Relaxed point defects in AgTaWO6 (R3)

Each is one defect in a periodic cell, named by the atoms that it adds and removes. Nearby atoms may have rearranged, and its site needn't be the most stable one. Unless it was free, the lattice is the bulk crystal's, which may come from another functional.

O in place of one Ag atom (Ag5O37Ta6W6, charge -1), loosely relaxed in r2SCAN:
54
Lattice="5.4438 -6.286 -4.5202 -2.7219 7.8575 -4.5202 5.4438 6.286 4.5202" pbc="T T T"
O 4.172 2.234 -6.825
O 4.101 -2.167 -6.722
O 1.419 2.684 -6.675
Ta 2.721 1.454 -5.671
Ta -0.064 6.4 -5.465
Ag 2.804 -1.564 -4.563
O 4.033 0.558 -4.56
O 6.696 5.124 -4.591
O 6.721 0.943 -4.477
O 1.259 0.993 -4.504
Ag 5.435 3.049 -4.49
Ag 0.03 3.143 -4.457
O 2.999 3.155 -4.487
O 1.262 5.288 -4.541
O 3.968 5.655 -4.516
Ag 2.773 7.877 -4.462
O 5.722 -1.582 -4.443
O -1.496 5.72 -4.445
O 5.601 7.723 -4.106
W 2.801 4.683 -3.457
W 8.151 4.636 -3.375
W 5.472 -0.124 -3.346
W -0.057 9.498 -3.293
W 5.487 9.612 -3.202
O 2.545 6.33 -2.363
O 7.895 -3.109 -2.303
O 4.182 -0.897 -2.285
O 5.24 1.57 -2.33
O 1.425 3.812 -2.303
O 6.889 3.772 -2.337
O 7.9 6.278 -2.335
O 4.171 8.639 -2.262
O 1.38 -0.573 -2.236
O 6.891 -0.558 -2.177
O 4.106 4.121 -2.229
O 1.378 8.875 -2.206
Ta 0.027 2.992 -1.213
Ta 8.309 -1.526 -1.112
Ta 5.441 3.023 -1.106
Ta 2.707 7.797 -1.137
O 9.452 -0.06 -0.521
Ag 2.702 4.711 -0.126
O 5.868 4.754 -0.083
O 4.054 6.858 -0.075
O 3.068 0.094 0.047
O 1.315 2.133 -0.034
O 6.766 2.112 -0.034
O 3.052 9.449 0.047
O 9.4 2.536 0.052
O 3.99 2.597 0.079
W 5.476 6.158 1.079
O 4.166 5.137 1.898
O 7.917 3.289 2.217
O 5.209 7.809 2.162

O in place of one Ag atom (Ag5O37Ta6W6, charge -3), loosely relaxed in r2SCAN:
54
Lattice="5.4438 -6.286 -4.5202 -2.7219 7.8575 -4.5202 5.4438 6.286 4.5202" pbc="T T T"
O 4.257 2.242 -6.758
O 1.436 2.551 -6.835
O 5.311 4.722 -6.763
O 4.055 -2.282 -6.65
Ta 2.658 1.597 -5.663
Ta 5.451 6.401 -5.555
O 6.568 0.876 -4.618
O 2.906 3.188 -4.55
O 5.616 -1.612 -4.484
O 3.92 0.577 -4.472
Ag 5.396 3.144 -4.457
O 6.812 5.347 -4.524
O 1.295 5.413 -4.491
O 4.005 5.632 -4.522
W 5.325 -0.153 -3.354
W 2.585 4.776 -3.444
W 8.138 4.707 -3.344
W -0.055 9.5 -3.32
W 5.376 9.564 -3.254
O 1.578 -0.651 -2.698
O 6.902 -0.652 -2.341
O 5.333 1.515 -2.314
O 1.424 3.851 -2.282
O 4.12 4.007 -2.344
O 2.631 6.278 -2.306
O 8.116 6.277 -2.345
O 4.164 -0.882 -2.225
O 6.862 3.87 -2.241
O 4.197 8.58 -2.18
O 1.471 8.908 -2.242
Ta 5.333 3.084 -1.207
Ta -0.066 2.994 -1.145
Ta 2.581 7.876 -1.076
Ta 2.22 -1.215 -0.924
O 0.78 -0.407 -0.334
O 5.566 4.79 -0.12
O 6.579 7.299 -0.146
Ag 5.535 0.036 0.011
O 8.255 0.057 0.04
O 1.333 2.221 0.047
O 9.423 2.441 0.029
O 3.951 2.635 0.046
Ag 2.663 4.719 -0.045
Ag 8.171 4.658 -0.049
Ag 5.43 9.408 0.005
O 3.238 0.14 0.079
O 6.71 2.237 0.051
O 3.919 6.876 0.051
O 4.186 11.391 0.077
O 2.772 9.317 0.183
W 5.377 6.205 1.043
O 7.995 3.214 2.232
O 4.247 5.364 2.222
O 5.372 7.822 2.16

O in place of one Ag atom (Ag5O37Ta6W6, charge -2, atomic moments summing to 0.8 μB), loosely relaxed in r2SCAN:
54
Lattice="5.4438 -6.286 -4.5202 -2.7219 7.8575 -4.5202 5.4438 6.286 4.5202" pbc="T T T"
O 4.255 2.201 -6.769
O 1.445 2.586 -6.825
O 5.277 4.696 -6.77
O 4.071 -2.262 -6.679
Ta 2.631 1.608 -5.663
O -1.976 7.307 -4.838
O 6.583 0.939 -4.573
O 5.671 -1.588 -4.498
O 3.926 0.562 -4.47
Ag 5.398 3.143 -4.466
O 2.958 3.192 -4.545
O 6.786 5.321 -4.521
O 1.307 5.391 -4.526
O 4.006 5.672 -4.512
Ag 2.792 7.891 -4.494
O -1.271 5.274 -4.4
W 5.324 -0.13 -3.379
W 2.591 4.756 -3.43
W 8.087 4.713 -3.337
W -0.088 9.491 -3.316
W 5.37 9.547 -3.269
O 1.597 -0.555 -2.604
O 6.913 -0.624 -2.328
O 5.29 1.508 -2.287
O 1.429 3.824 -2.312
O 6.872 3.815 -2.269
O 4.131 4.048 -2.323
O 2.601 6.268 -2.3
O 8.048 6.264 -2.308
O 1.467 8.864 -2.287
O 4.184 -0.931 -2.245
O 4.221 8.56 -2.188
Ta -0.091 3.009 -1.151
Ta 5.31 3.078 -1.181
Ta 2.588 7.883 -1.09
Ta 8.14 -1.433 -1.042
Ta 2.387 -1.302 -1.005
O 5.667 4.777 -0.082
O 6.575 7.337 -0.113
O 3.204 0.13 0
O 8.321 0.074 0.039
O 1.303 2.165 0.031
O 9.402 2.499 0.038
O 3.929 2.645 0.049
Ag 2.658 4.716 -0.037
Ag 8.166 4.684 -0.041
O 3.925 6.843 0.041
Ag 5.395 9.444 0.026
O 6.697 2.204 0.058
O 2.868 9.368 0.114
W 5.365 6.205 1.055
O 7.981 3.219 2.241
O 4.255 5.324 2.206
O 5.317 7.807 2.19

O in place of one Ta atom (Ag6O37Ta5W6, charge +1), loosely relaxed in r2SCAN:
54
Lattice="5.4438 -6.286 -4.5202 -2.7219 7.8575 -4.5202 5.4438 6.286 4.5202" pbc="T T T"
Ag 2.821 1.309 -8.291
O 1.571 2.674 -7.225
O 4.52 2.083 -6.77
O 5.354 4.616 -6.77
Ta -0.019 6.313 -5.616
Ta 5.312 6.248 -5.52
O 2.292 2.066 -5.045
O 2.983 3.233 -4.839
Ag 2.348 -0.77 -4.68
O 5.794 -1.618 -4.58
O 6.685 1.03 -4.561
Ag 5.053 2.602 -4.616
O 3.802 5.661 -4.575
O 4.038 0.285 -4.378
O 1.176 5.23 -4.403
O 6.638 5.291 -4.382
O 1.334 1.863 -4.159
W 5.461 9.46 -3.358
W 5.46 -0.138 -3.321
W 8.049 4.627 -3.35
W 2.637 4.719 -3.227
O 1.661 -0.64 -2.623
O 4.219 3.948 -2.591
O -1.169 3.983 -2.515
O 1.625 8.77 -2.525
O 7.084 -0.725 -2.45
O 5.323 1.453 -2.283
O 7.011 3.589 -2.327
O 5.254 10.963 -2.258
O 4.421 -1.099 -2.163
O 1.557 3.67 -2.243
O 2.632 6.163 -2.162
O 4.346 8.436 -2.213
O 7.993 6.045 -2.126
Ta 2.642 7.964 -1.203
Ta -0.158 3.134 -1.088
Ta 5.411 3.058 -1.104
O 2.977 0.099 -0.164
O 5.793 4.882 -0.199
O 2.921 9.535 -0.153
O 8.285 0.042 -0.093
O 3.859 2.703 -0.106
O 9.17 2.732 -0.15
Ag 5.234 9.53 -0.137
Ag 5.455 0.009 -0.012
Ag 2.764 4.74 0.015
O 3.872 12.117 -0.043
O 1.109 2.063 0.134
O 6.562 2.138 0.063
O 4.066 6.893 0.156
W 2.6 1.595 1.135
W 5.274 6.181 1.325
O 4.344 5.111 2.34
O 5.33 7.642 2.398

O in place of one Ta atom (Ag6O37Ta5W6, charge +3, atomic moments summing to 1.8 μB), loosely relaxed in r2SCAN:
54
Lattice="5.4438 -6.286 -4.5202 -2.7219 7.8575 -4.5202 5.4438 6.286 4.5202" pbc="T T T"
Ag 2.862 1.346 -8.146
O 1.587 2.731 -7.153
O 4.565 2.162 -6.647
Ta 5.327 6.298 -5.486
O 2.299 1.966 -4.947
O 6.586 1.019 -4.645
Ag 4.972 2.275 -4.648
O 3.089 3.124 -4.603
Ag -0.209 3.6 -4.593
O 5.935 -1.745 -4.477
O 4.042 0.039 -4.462
O 1.216 5.236 -4.476
O 6.657 5.199 -4.452
O 3.832 5.699 -4.537
O -1.577 5.891 -4.52
O 1.196 1.866 -4.279
W 5.5 -0.282 -3.41
W 8.011 4.617 -3.364
W 2.661 4.743 -3.199
O 1.66 -0.622 -2.635
O 5.185 1.615 -2.589
O 1.635 8.907 -2.461
O -1.161 4.056 -2.435
O 4.203 4.124 -2.434
O 8.019 -3.126 -2.33
O 7.055 -0.583 -2.339
O 7.015 3.563 -2.33
O 1.538 3.678 -2.259
O 4.331 8.412 -2.293
O 5.211 10.954 -2.252
O 2.51 6.226 -2.194
O 4.425 -1.039 -2.133
O 7.895 6.013 -2.13
Ta 2.731 8.016 -1.292
Ta 5.423 3.001 -1.171
Ta -0.161 3.068 -1.166
Ta 2.699 -1.461 -1.102
O 5.785 4.819 -0.177
Ag 7.738 5.453 -0.16
Ag 5.427 0.001 -0.061
O 2.978 0.093 -0.082
O 6.572 2.016 -0.054
O 3.863 2.641 -0.113
O 9.183 2.753 -0.139
O 3.072 9.457 -0.058
O 8.459 0.031 -0.042
Ag 2.815 4.75 -0.026
O 1.107 1.973 0.145
O 4.016 6.829 0.125
W 8.231 1.64 1.148
W 2.63 1.694 1.131
W 5.24 6.158 1.28
O 4.333 5.106 2.323
O 5.289 7.646 2.358

O in place of one Ta atom (Ag6O37Ta5W6, charge -1, atomic moments summing to 1.9 μB), loosely relaxed in r2SCAN:
54
Lattice="5.4438 -6.286 -4.5202 -2.7219 7.8575 -4.5202 5.4438 6.286 4.5202" pbc="T T T"
Ag 2.813 1.375 -8.469
O 1.569 2.661 -7.189
O 4.486 2.091 -6.763
O 5.339 4.624 -6.814
Ta 5.311 6.205 -5.563
O 2.308 1.897 -4.907
Ag 2.437 -0.909 -4.715
O 2.943 3.114 -4.677
O 5.807 -1.633 -4.553
Ag 5.293 2.941 -4.592
O 3.822 5.604 -4.582
O 4.128 0.29 -4.464
O 6.727 0.983 -4.54
O 6.636 5.23 -4.455
O 1.206 5.286 -4.41
O 1.185 1.739 -4.183
W 5.477 -0.007 -3.366
W -0.113 9.379 -3.381
W 5.474 9.406 -3.363
W 8.085 4.695 -3.337
W 2.626 4.688 -3.243
O 1.59 -0.609 -2.528
O 4.202 4.008 -2.5
O 1.616 8.766 -2.493
O 7.054 -0.72 -2.415
O -1.204 4.053 -2.436
O 5.314 1.493 -2.284
O 1.522 3.641 -2.267
O 6.986 3.632 -2.337
O 5.249 10.95 -2.271
O 4.365 -1.039 -2.196
O 7.921 6.125 -2.246
O 2.585 6.154 -2.186
O 4.336 8.398 -2.245
Ta 2.744 -1.549 -1.175
Ta 2.693 7.952 -1.184
Ta 5.423 3.116 -1.061
Ta -0.14 3.151 -1.05
O 8.3 0.015 -0.087
O 2.981 0.084 -0.142
O 3.875 2.668 -0.097
O 9.18 2.722 -0.124
O 5.756 4.854 -0.146
O 2.935 9.483 -0.119
Ag 5.25 9.666 -0.096
O 3.891 12.072 -0.064
Ag 5.462 -0.015 -0.033
Ag 2.739 4.7 0.033
O 1.121 2.047 0.102
O 6.581 2.133 0.057
O 4.05 6.86 0.112
W 5.292 6.214 1.31
O 4.326 5.145 2.317
O 5.227 7.674 2.388

O in place of one Ta atom (Ag6O37Ta5W6, charge -3, atomic moments summing to 1.8 μB), loosely relaxed in r2SCAN:
54
Lattice="5.4438 -6.286 -4.5202 -2.7219 7.8575 -4.5202 5.4438 6.286 4.5202" pbc="T T T"
Ag 2.784 1.666 -8.777
O 1.537 2.806 -6.954
O 4.401 2.232 -6.691
Ta -0.004 6.323 -5.606
Ta 5.318 6.313 -5.532
O 1.739 0.746 -5.367
O 6.686 0.967 -4.556
Ag 5.312 2.967 -4.593
Ag -0.036 3.29 -4.609
O 5.768 -1.6 -4.454
O 3.02 3.21 -4.454
O 6.553 5.005 -4.545
O 1.201 5.259 -4.467
O 3.845 5.748 -4.525
O 5.749 7.856 -4.478
O 4.034 0.331 -4.397
Ag 2.703 7.866 -4.437
W 2.724 4.546 -3.377
W 8.073 4.669 -3.446
W 5.406 0.038 -3.34
W -0.111 9.448 -3.296
W 5.514 9.479 -3.285
O 8.094 6.291 -2.791
O 7.986 -3.08 -2.376
O 1.56 -0.479 -2.401
O 5.311 1.645 -2.368
O -1.193 4.158 -2.376
O 1.553 8.892 -2.365
O 7.064 -0.569 -2.317
O 4.206 4.185 -2.272
O 2.574 6.307 -2.297
O 1.51 3.721 -2.241
O 7.018 3.817 -2.171
O 4.346 8.51 -2.19
O 4.409 -0.919 -2.09
Ta 2.668 7.835 -1.186
Ta -0.087 3.221 -1.101
Ta 5.44 3.139 -1.015
O 3.932 11.836 -0.266
O 9.246 2.646 -0.169
Ag 8.128 4.902 -0.21
O 3.909 2.609 -0.072
O 2.925 0.041 0
O 6.617 2.048 0.016
O 1.18 2.106 0.043
Ag 2.711 4.717 -0.005
O 6.484 7.591 0.048
O 3.063 9.359 0.009
O 5.757 4.782 0.062
O 3.987 6.731 0.13
W 5.303 6.177 1.366
O 8.003 3.292 2.03
O 5.223 7.794 2.252
O 4.361 5.178 2.48

O in place of one Ta atom (Ag6O37Ta5W6, charge -5), loosely relaxed in r2SCAN:
54
Lattice="5.4438 -6.286 -4.5202 -2.7219 7.8575 -4.5202 5.4438 6.286 4.5202" pbc="T T T"
Ag 2.783 1.517 -8.764
O 1.612 2.835 -7.134
O 4.368 2.06 -6.898
Ta 0.074 6.295 -5.541
O 1.468 2.003 -4.885
Ag 5.507 3.003 -4.657
O 6.671 0.963 -4.559
O 6.663 5.201 -4.568
O 5.779 -1.612 -4.546
O 3.991 0.388 -4.508
O 1.294 5.213 -4.503
O -1.473 5.695 -4.508
Ag 2.736 7.87 -4.494
O 3.371 3.396 -4.406
O 3.941 5.874 -4.441
W 5.362 -0.069 -3.525
W 2.804 4.649 -3.331
W 8.074 4.769 -3.338
W 5.523 9.504 -3.315
W -0.011 9.416 -3.242
O 5.183 1.54 -2.389
O -1.262 4.124 -2.362
O 7.818 6.195 -2.37
O 1.546 8.922 -2.354
O 7.887 -3.16 -2.294
O 4.283 -1.012 -2.263
O 6.945 -0.585 -2.316
O 1.546 3.732 -2.277
O 6.908 3.68 -2.323
O 2.482 6.377 -2.34
O 4.347 8.455 -2.276
O 1.472 -0.633 -2.19
O 4.204 4.303 -2.113
Ta -0.027 3.014 -1.182
Ta 8.098 -1.458 -1.081
Ta 5.407 2.983 -1.141
Ta 2.827 7.794 -1.085
O 9.249 2.732 -0.161
Ag 8.118 4.845 -0.178
O 8.507 0.087 -0.052
O 3.867 2.574 -0.091
O 2.94 9.425 -0.057
O 3.073 0.039 -0.043
O 6.648 2.032 -0.049
O 1.192 2.076 -0.011
Ag 2.709 4.679 0.045
O 3.98 6.729 0.009
O 5.769 4.574 0.1
O 6.599 7.067 0.097
Ag 5.24 9.549 0.093
W 5.504 6.075 1.189
O 7.911 3.198 2.167
O 5.22 7.764 2.204
O 4.22 5.247 2.27

O in place of one Ta atom (Ag6O37Ta5W6, charge +2, atomic moments summing to 0.9 μB), loosely relaxed in r2SCAN:
54
Lattice="5.4438 -6.286 -4.5202 -2.7219 7.8575 -4.5202 5.4438 6.286 4.5202" pbc="T T T"
Ag 2.76 1.311 -8.3
O 1.603 2.676 -7.329
O 4.377 2.018 -6.979
O 5.391 4.495 -6.645
Ta 5.319 6.245 -5.514
Ta 0.011 6.3 -5.531
O 2.223 2.164 -5.11
O 2.955 3.331 -4.898
Ag 4.986 2.527 -4.751
O 5.684 -1.529 -4.664
Ag 2.368 -0.714 -4.578
O 3.815 5.683 -4.559
O 6.668 1.046 -4.55
O -1.582 5.91 -4.523
Ag 2.766 7.866 -4.491
O 3.988 0.425 -4.266
O 1.175 5.297 -4.345
O 6.664 5.399 -4.292
O 1.312 1.956 -4.19
W 5.453 -0.156 -3.275
W 8.037 4.623 -3.33
W 2.666 4.699 -3.222
O -1.11 3.867 -2.652
O 1.679 -0.648 -2.641
O 4.243 3.906 -2.601
O 7.099 -0.813 -2.503
O 1.575 8.682 -2.544
O 7.011 3.528 -2.367
O 4.427 -1.151 -2.184
O 5.377 1.386 -2.181
O 1.579 3.671 -2.244
O 4.373 8.452 -2.194
O 5.302 10.945 -2.202
O 2.696 6.139 -2.132
O 8.129 5.88 -2.005
Ta 2.597 7.93 -1.207
Ta 5.424 3.065 -1.119
Ta -0.169 3.166 -1.114
O 3.004 0.161 -0.243
O 9.163 2.769 -0.167
O 5.846 4.902 -0.2
O 2.893 9.59 -0.236
O 8.277 0.065 -0.122
O 3.891 2.739 -0.071
Ag 5.053 9.304 -0.117
Ag 2.759 4.742 0.005
O 1.181 2.233 0.118
O 6.592 2.186 0.091
O 4.066 6.882 0.198
W 2.599 1.622 1.087
W 8.165 1.656 1.152
W 5.27 6.153 1.367
O 4.352 5.047 2.356
O 5.354 7.591 2.463

O in place of one Ta atom (Ag6O37Ta5W6, charge +4, atomic moments summing to 0.9 μB), loosely relaxed in r2SCAN:
54
Lattice="5.4438 -6.286 -4.5202 -2.7219 7.8575 -4.5202 5.4438 6.286 4.5202" pbc="T T T"
Ag 2.822 1.346 -8.096
O 1.619 2.728 -7.158
O 4.582 2.154 -6.642
Ta 5.316 6.307 -5.487
O 2.282 1.994 -4.927
O 6.578 1.011 -4.632
Ag 4.966 2.255 -4.637
O 3.103 3.144 -4.576
Ag -0.237 3.729 -4.551
O 5.946 -1.783 -4.453
O 4.054 0.028 -4.506
O 6.643 5.124 -4.492
O 1.216 5.226 -4.49
O 3.829 5.73 -4.516
O -1.6 5.955 -4.529
O 1.151 1.937 -4.334
W 5.511 -0.307 -3.43
W 7.969 4.59 -3.378
W 2.687 4.745 -3.179
O 1.691 -0.607 -2.674
O 5.154 1.615 -2.595
O -1.153 4.076 -2.434
O 4.213 4.14 -2.406
O 1.641 8.942 -2.424
O 7.985 -3.105 -2.342
O 7.049 -0.554 -2.315
O 7.009 3.529 -2.34
O 1.54 3.684 -2.256
O 4.338 8.403 -2.308
O 4.417 -1.039 -2.157
O 7.851 5.991 -2.154
O 2.495 6.238 -2.197
O 5.235 10.93 -2.232
Ta 2.747 8.016 -1.306
Ta 5.418 2.962 -1.163
Ta -0.164 3.053 -1.189
Ta 2.696 -1.412 -1.114
O 9.176 2.735 -0.152
O 5.809 4.815 -0.164
Ag 7.74 5.476 -0.162
Ag 5.412 -0.007 -0.062
O 3.009 0.102 -0.079
O 6.592 1.984 -0.065
O 3.864 2.638 -0.1
O 8.531 0.001 -0.009
Ag 2.815 4.733 -0.039
O 3.153 9.435 -0.033
O 3.988 6.791 0.124
O 1.095 1.929 0.152
W 8.238 1.643 1.145
W 2.617 1.704 1.147
W 5.224 6.14 1.267
O 4.34 5.099 2.338
O 5.303 7.653 2.322

O in place of one Ta atom (Ag6O37Ta5W6, charge -2, atomic moments summing to 0.8 μB), loosely relaxed in r2SCAN:
54
Lattice="5.4438 -6.286 -4.5202 -2.7219 7.8575 -4.5202 5.4438 6.286 4.5202" pbc="T T T"
Ag 2.803 1.743 -8.362
O 4.337 2.182 -6.881
O 1.385 2.906 -6.771
Ta -0.005 6.379 -5.542
Ta 5.382 6.358 -5.456
O 2.038 0.932 -5.1
Ag 5.032 2.569 -4.775
Ag -0.004 3.313 -4.598
O 6.592 5.002 -4.604
O 4.204 0.22 -4.539
O 6.727 1.003 -4.49
O 3.042 3.352 -4.496
O 1.194 5.294 -4.482
O 5.911 -1.719 -4.414
O 3.901 5.837 -4.445
Ag 2.713 7.886 -4.447
O 5.929 7.891 -4.45
W 8.066 4.678 -3.451
W 5.49 -0.212 -3.399
W 2.715 4.634 -3.34
W 0.045 9.541 -3.286
W 5.456 9.571 -3.255
O 7.864 6.265 -2.682
O 1.543 -0.415 -2.366
O 5.202 1.577 -2.411
O 7.902 -3.072 -2.342
O 1.473 3.735 -2.27
O 6.969 3.732 -2.275
O -1.25 4.162 -2.341
O 2.483 6.361 -2.316
O 4.245 8.504 -2.308
O 1.489 8.949 -2.289
O 4.39 -1.013 -2.169
O 7.095 -0.519 -2.248
O 4.164 4.216 -2.239
Ta -0.091 3.046 -1.185
Ta 5.45 2.993 -1.207
Ta 2.751 7.79 -1.085
Ag 8.125 4.925 -0.247
O 6.627 2.047 -0.064
O 3.904 2.636 -0.064
O 9.262 2.7 -0.095
O 3.124 9.432 -0.061
O 3.906 12.004 -0.141
O 3.036 0.097 -0.034
O 1.159 2.004 -0.018
Ag 2.781 4.712 -0.044
O 5.805 4.786 0.019
O 6.448 7.587 0.028
O 3.998 6.747 0.054
W 5.36 6.073 1.3
O 7.838 3.338 2.061
O 5.137 7.771 2.206
O 4.361 5.115 2.385

O in place of one Ta atom (Ag6O37Ta5W6, charge -4, atomic moments summing to 0.9 μB), loosely relaxed in r2SCAN:
54
Lattice="5.4438 -6.286 -4.5202 -2.7219 7.8575 -4.5202 5.4438 6.286 4.5202" pbc="T T T"
Ag 2.771 1.563 -8.783
O 1.587 2.839 -7.084
O 4.37 2.112 -6.798
Ta 0.007 6.282 -5.568
Ta 5.335 6.331 -5.561
O 1.525 1.773 -4.885
Ag 5.437 2.984 -4.64
O 5.776 -1.601 -4.509
O 4.05 0.369 -4.478
O 6.704 0.979 -4.534
O 3.263 3.359 -4.452
O 6.593 5.105 -4.545
O 1.221 5.224 -4.477
O 3.859 5.854 -4.492
Ag 2.703 7.885 -4.462
W 5.362 0.022 -3.382
W 2.76 4.616 -3.352
W 8.067 4.722 -3.351
W -0.071 9.399 -3.27
W 5.507 9.472 -3.307
O 7.925 6.257 -2.543
O 7.032 -0.599 -2.356
O 5.236 1.595 -2.361
O -1.219 4.146 -2.383
O 1.541 8.892 -2.362
O 7.926 -3.148 -2.33
O 1.522 -0.525 -2.311
O 1.544 3.722 -2.266
O 2.535 6.346 -2.311
O 4.35 -0.97 -2.177
O 6.958 3.732 -2.237
O 4.211 4.259 -2.192
O 4.358 8.481 -2.228
Ta -0.037 3.167 -1.096
Ta 2.734 7.828 -1.116
Ta 5.405 3.1 -1.03
O 9.252 2.659 -0.204
Ag 8.143 4.832 -0.177
O 6.674 6.775 -0.232
O 3.859 2.578 -0.095
O 3.009 9.434 -0.053
O 3.916 11.961 -0.123
O 3.006 0.031 -0.032
O 8.48 0.032 -0.014
O 6.629 2.032 -0.018
O 1.168 2.066 0.013
Ag 2.715 4.715 0.023
Ag 5.327 9.494 0.048
O 4.005 6.772 0.065
O 5.701 4.626 0.156
W 5.382 6.175 1.297
O 7.951 3.249 2.086
O 5.316 7.832 2.122
O 4.287 5.24 2.38

O in place of one W atom (Ag6O37Ta6W5, charge +2), loosely relaxed in r2SCAN:
54
Lattice="5.4438 -6.286 -4.5202 -2.7219 7.8575 -4.5202 5.4438 6.286 4.5202" pbc="T T T"
O 3.792 1.879 -7.044
O 4.074 -2.077 -6.815
O 1.275 2.6 -6.631
Ta 0.198 6.141 -5.611
Ta 2.781 1.571 -5.523
O 6.628 1.025 -4.585
Ag 5.417 3.099 -4.572
O 1.284 4.956 -4.598
O 6.663 5.197 -4.638
O 3.877 5.766 -4.649
O 5.833 -1.663 -4.508
O 4.023 0.43 -4.546
O 3.128 3.113 -4.461
O -1.524 5.829 -4.467
Ag -1.806 7.853 -4.463
Ag 2.742 -1.523 -4.438
O 0.585 7.536 -4.415
Ag 0.132 3.169 -4.177
W 8.079 4.77 -3.352
W 5.506 0.014 -3.334
W 2.86 4.851 -3.334
W 5.409 9.361 -3.213
O 6.892 3.595 -2.501
O 6.958 -0.632 -2.387
O 4.323 4.366 -2.39
O 2.438 6.365 -2.434
O 4.09 8.402 -2.381
O 1.7 9.44 -2.443
O 0.357 9.766 -2.354
O 4.247 -1.06 -2.345
O 5.261 1.454 -2.292
O 7.703 6.142 -2.286
O 1.622 3.786 -2.141
O 1.382 -0.417 -1.996
Ta -0.273 3.091 -1.072
Ta 5.549 3.272 -1.089
Ta 8.206 -1.439 -1.034
Ta 2.835 7.786 -0.941
O 3.866 2.73 -0.484
O 0.835 1.9 -0.113
Ag 2.293 3.816 -0.118
O 8.5 0.056 0.039
O 6.555 2.008 -0.009
O 9.11 2.636 -0.042
O 3.984 6.673 -0.049
O 6.667 7.204 0.05
O 3.133 9.428 -0.042
Ag 4.973 0.685 0.14
O 5.866 4.719 0.109
W 5.475 6.299 1.244
O 2.797 3.298 1.919
O 5.102 7.97 2.015
O 7.786 3.115 2.159
O 4.232 5.451 2.271

O in place of one W atom (Ag6O37Ta6W5, charge +4), loosely relaxed in r2SCAN:
54
Lattice="5.4438 -6.286 -4.5202 -2.7219 7.8575 -4.5202 5.4438 6.286 4.5202" pbc="T T T"
O 1.496 2.645 -6.882
O 5.127 2.313 -6.107
Ta 0.167 6.076 -5.781
Ta 5.363 6.242 -5.629
Ta 2.649 1.46 -5.519
O 3.936 0.397 -4.566
O 6.52 5.099 -4.553
O 3.744 5.763 -4.644
O 2.968 3.066 -4.489
O 1.187 4.994 -4.519
Ag -1.95 7.687 -4.485
O 5.736 7.868 -4.503
O 5.729 -1.703 -4.353
Ag 2.796 -1.557 -4.402
Ag 0.08 3.081 -4.428
Ag 5.104 3.419 -4.378
O 0.203 7.501 -4.38
W 5.602 0.142 -3.354
W 8.17 4.714 -3.368
W 5.488 9.245 -3.369
W 2.718 4.862 -3.316
O 8.131 6.565 -2.677
O 7.883 -2.667 -2.605
O 5.288 1.776 -2.602
O 1.679 9.021 -2.552
O 0.276 9.194 -2.591
O 4.31 4.285 -2.518
O -1.253 4.242 -2.416
O 2.488 6.394 -2.408
O 1.554 -0.5 -2.304
O 6.93 -0.309 -2.256
O 7.02 4.032 -2.154
O 4.262 8.497 -2.214
O 4.362 -0.75 -1.996
O 1.63 3.85 -1.999
Ta -0.23 2.995 -1.073
Ta 5.47 3.204 -1.043
Ta 2.873 7.776 -0.97
O 3.797 2.781 -0.369
O 9 2.6 -0.261
O 3.836 11.996 -0.252
O 6.606 7.172 -0.161
O 6.392 1.817 -0.086
O 1.251 7.129 -0.142
Ag 4.703 0.481 -0.035
O 0.679 1.797 0.05
Ag 2.195 3.85 -0.02
O 3.978 6.711 0.029
O 2.909 9.439 0.041
O 5.741 4.69 0.138
W 5.443 6.193 1.3
O 7.923 3.17 1.967
O 5.269 7.964 1.994
O 4.34 5.437 2.453

O in place of one W atom (Ag6O37Ta6W5, charge -2, atomic moments summing to 1.9 μB), loosely relaxed in r2SCAN:
54
Lattice="5.4438 -6.286 -4.5202 -2.7219 7.8575 -4.5202 5.4438 6.286 4.5202" pbc="T T T"
O 1.519 2.607 -6.869
O 4.535 1.652 -6.784
Ta 0.077 6.212 -5.655
Ta 5.368 6.263 -5.603
Ta 2.692 1.567 -5.502
O 5.809 -1.473 -4.571
O 3.109 3.182 -4.603
O 1.219 5.095 -4.556
Ag 2.728 -1.561 -4.536
O 3.869 0.479 -4.464
O 6.624 1.038 -4.544
O 6.63 5.262 -4.521
O 3.823 5.847 -4.525
Ag -2.18 7.915 -4.357
Ag 5.466 3.256 -4.312
W 8.188 4.792 -3.384
W 5.483 9.344 -3.372
W 5.476 0.026 -3.299
W 2.73 4.771 -3.317
O -1.229 4.224 -2.458
O 7.839 -2.762 -2.429
O 4.311 -1.058 -2.352
O 1.5 -0.547 -2.401
O 5.151 1.63 -2.418
O 7.008 3.797 -2.35
O 4.221 4.229 -2.366
O 7.983 6.341 -2.376
O 1.568 3.752 -2.29
O 2.437 6.283 -2.337
O 4.191 8.431 -2.342
O 1.298 8.678 -2.311
O 6.889 -0.344 -2.228
O -0.015 8.98 -2.024
Ta -0.061 3.13 -1.067
Ta 5.485 3.181 -1.058
Ta 2.759 7.787 -0.993
O 3.046 -0.12 -0.198
O 3.848 11.999 -0.165
O 8.554 0.131 -0.052
O 6.667 2.037 -0.07
O 4.005 2.69 -0.092
O 9.235 2.678 -0.117
O 6.585 7.365 -0.078
O 2.979 9.44 -0.062
O 0.991 2.09 -0.045
Ag 2.499 4.089 0.029
O 5.78 4.804 -0.048
O 3.908 6.695 -0.004
Ag 5.387 9.42 -0.045
Ag 5.071 0.434 0.111
W 5.435 6.262 1.25
O 7.916 3.109 2.06
O 5.199 7.915 2.073
O 4.295 5.384 2.309
